Relaxed structures from a DFT study of SiH4 adsorbed on Ru/Si-terminated CsCl-type RuSi(110)

They can include metastable forms and reference structures, such as a clean host or a free molecule. Learned potentials proposed many of the starting structures, and made any amorphous part.

A slab (H4Ru32Si33), relaxed in rev-vdW-DF2 with the first 32 atoms held:
69
Lattice="10.1525 0 0 -3.3842 9.5719 0 0 0 22.5" pbc="T T F"
Ru 0.846 1.196 6
Si 3.384 1.196 6
Ru 5.922 1.196 6
Si 8.46 1.196 6
Si 0 3.59 6
Ru 2.538 3.59 6
Si 5.076 3.59 6
Ru 7.614 3.59 6
Ru -0.846 5.982 6
Si 1.692 5.982 6
Ru 4.23 5.982 6
Si 6.768 5.982 6
Si -1.692 8.375 6
Ru 0.846 8.375 6
Si 3.384 8.375 6
Ru 5.922 8.375 6
Si 0 0 8.072
Ru 2.538 0 8.072
Si 5.076 0 8.072
Ru 7.614 0 8.072
Ru -0.846 2.393 8.072
Si 1.692 2.393 8.072
Ru 4.23 2.393 8.072
Si 6.768 2.393 8.072
Si -1.692 4.786 8.072
Ru 0.846 4.786 8.072
Si 3.384 4.786 8.072
Ru 5.922 4.786 8.072
Ru -2.538 7.179 8.072
Si 0 7.179 8.072
Ru 2.538 7.179 8.072
Si 5.076 7.179 8.072
Ru 0.807 1.225 10.136
Ru 5.923 1.2 10.083
Ru 2.498 3.617 10.136
Ru 7.654 3.562 10.136
Ru -0.807 5.954 10.137
Ru 4.229 5.979 10.083
Ru 0.843 8.373 10.083
Ru 5.926 8.377 10.083
Si 3.395 1.189 10.184
Si 8.442 1.17 10.162
Si 0 3.589 10.177
Si 5.076 3.589 10.179
Si 1.711 6.009 10.162
Si 6.757 5.99 10.184
Si -1.692 8.375 10.18
Si 3.384 8.375 10.166
Ru 4.256 2.393 12.123
Ru 5.896 4.786 12.123
Ru -2.547 7.203 12.124
Ru 2.542 7.185 12.109
Ru -0.838 9.548 12.124
Ru 4.226 9.565 12.109
Si 1.762 2.344 12.209
Si 8.391 4.835 12.21
Si 0.009 0 12.268
Si 5.07 0.004 12.277
Ru -0.846 2.395 12.298
Si 6.766 2.401 12.269
Ru 0.845 4.783 12.3
Si 3.387 4.777 12.269
Si -0.009 7.179 12.268
Si 5.082 7.174 12.277
H 9.133 2.142 13.959
H 1.022 5.04 13.959
Si 0.001 3.59 14.277
H 0.986 2.893 15.159
H -0.983 4.285 15.16

A slab (H4Ru32Si33), relaxed in rev-vdW-DF2 with the first 32 atoms held:
69
Lattice="10.1525 0 0 -3.3842 9.5719 0 0 0 22.5" pbc="T T F"
Ru 0.846 1.196 6
Si 3.384 1.196 6
Ru 5.922 1.196 6
Si 8.46 1.196 6
Si 0 3.59 6
Ru 2.538 3.59 6
Si 5.076 3.59 6
Ru 7.614 3.59 6
Ru -0.846 5.982 6
Si 1.692 5.982 6
Ru 4.23 5.982 6
Si 6.768 5.982 6
Si -1.692 8.375 6
Ru 0.846 8.375 6
Si 3.384 8.375 6
Ru 5.922 8.375 6
Si 0 0 8.072
Ru 2.538 0 8.072
Si 5.076 0 8.072
Ru 7.614 0 8.072
Ru -0.846 2.393 8.072
Si 1.692 2.393 8.072
Ru 4.23 2.393 8.072
Si 6.768 2.393 8.072
Si -1.692 4.786 8.072
Ru 0.846 4.786 8.072
Si 3.384 4.786 8.072
Ru 5.922 4.786 8.072
Ru -2.538 7.179 8.072
Si 0 7.179 8.072
Ru 2.538 7.179 8.072
Si 5.076 7.179 8.072
Ru 0.853 1.199 10.095
Ru 5.923 1.196 10.08
Ru 2.494 3.625 10.143
Ru 7.616 3.593 10.094
Ru -0.806 5.955 10.133
Ru 4.237 5.975 10.092
Ru 0.842 8.37 10.097
Ru 5.919 8.379 10.077
Si 3.389 1.188 10.183
Si 8.457 1.194 10.173
Si -0.011 3.576 10.202
Si 5.087 3.586 10.179
Si 1.698 6 10.192
Si 6.761 5.984 10.178
Si -1.695 8.382 10.178
Si 3.385 8.377 10.171
Ru 4.232 2.394 12.111
Ru 9.293 2.364 12.129
Ru 5.933 4.78 12.136
Ru 2.562 7.187 12.122
Ru 7.604 7.193 12.107
Ru -0.842 9.563 12.137
Ru 4.223 9.57 12.115
Si 1.691 2.356 12.221
Si 3.422 4.796 12.217
Si 8.443 4.789 12.226
Si -0.002 7.188 12.247
Si 5.078 0.017 12.29
Si 6.752 2.379 12.297
Ru 0.822 4.793 12.32
Si 5.093 7.194 12.282
Si 6.756 9.553 12.289
H 1.722 4.405 13.639
Si 0.114 4.947 14.695
H -1.285 5.467 14.876
H 0.135 3.608 15.363
H 0.995 5.87 15.479
